Relaxed structures: Ca2Y2CAs2

In Ca2Y2CAs2, one C atom in 4 was replaced by N or P. All runs used one cell of 28 atoms, in which the atoms and the lattice relaxed.

Ca2Y2CAs2 (P-6m2), relaxed in r2SCAN (VASP):
{"group": "P-6m2", "cell": {"a": 4.209, "c": 11.831}, "sites": [["As", "2g", 0, 0, 0.3505], ["C", "1e", "2/3", "1/3", 0], ["Ca", "2i", "2/3", "1/3", 0.2154], ["Y", "1a", 0, 0, 0], ["Y", "1f", "2/3", "1/3", 0.5]]}

N substituting for C in Ca2Y2CAs2 (P-6m2), 1 in 4, relaxed in r2SCAN (VASP):
{"group": "P-6m2", "cell": {"a": 8.358, "c": 11.878}, "sites": [["As", "2h", "1/3", "2/3", 0.3507], ["As", "6n", 0.3316, 0.1658, 0.3513], ["C", "3j", 0.5008, 0.0016, 0], ["Ca", "2g", 0, 0, 0.2149], ["Ca", "6n", 0.5007, 0.0013, 0.2159], ["N", "1a", 0, 0, 0], ["Y", "1b", 0, 0, 0.5], ["Y", "1c", "1/3", "2/3", 0], ["Y", "3j", 0.3304, 0.1652, 0], ["Y", "3k", 0.0015, 0.5007, 0.5]]}

N substituting for C in Ca2Y2CAs2 (P-6m2), 1 in 4, relaxed in PBEsol (VASP):
{"group": "P-6m2", "cell": {"a": 8.27, "c": 11.781}, "sites": [["As", "2h", "1/3", "2/3", 0.3517], ["As", "6n", 0.3316, 0.1658, 0.3525], ["C", "3j", 0.5008, 0.0016, 0], ["Ca", "2g", 0, 0, 0.2145], ["Ca", "6n", 0.5007, 0.0014, 0.2151], ["N", "1a", 0, 0, 0], ["Y", "1b", 0, 0, 0.5], ["Y", "1c", "1/3", "2/3", 0], ["Y", "3j", 0.3296, 0.1648, 0], ["Y", "3k", 0.0015, 0.5007, 0.5]]}

P substituting for C in Ca2Y2CAs2 (P-6m2), 1 in 4, relaxed in r2SCAN (VASP):
{"group": "P-6m2", "cell": {"a": 8.505, "c": 12.023}, "sites": [["As", "2h", "1/3", "2/3", 0.3531], ["As", "6n", 0.336, 0.168, 0.3531], ["C", "3j", 0.0026, 0.5013, 0], ["Ca", "2g", 0, 0, 0.2289], ["Ca", "6n", 0.0027, 0.5014, 0.2175], ["P", "1a", 0, 0, 0], ["Y", "1b", 0, 0, 0.5], ["Y", "1c", "1/3", "2/3", 0], ["Y", "3j", 0.3666, 0.1833, 0], ["Y", "3k", 0.5004, 0.0007, 0.5]]}

P substituting for C in Ca2Y2CAs2 (P-6m2), 1 in 4, relaxed in PBEsol (VASP):
{"group": "P-6m2", "cell": {"a": 8.416, "c": 11.918}, "sites": [["As", "2h", "1/3", "2/3", 0.3548], ["As", "6n", 0.3364, 0.1682, 0.3542], ["C", "3j", 0.0033, 0.5016, 0], ["Ca", "2g", 0, 0, 0.2284], ["Ca", "6n", 0.0034, 0.5017, 0.2169], ["P", "1a", 0, 0, 0], ["Y", "1b", 0, 0, 0.5], ["Y", "1c", "1/3", "2/3", 0], ["Y", "3j", 0.367, 0.1835, 0], ["Y", "3k", 0.5004, 0.0009, 0.5]]}
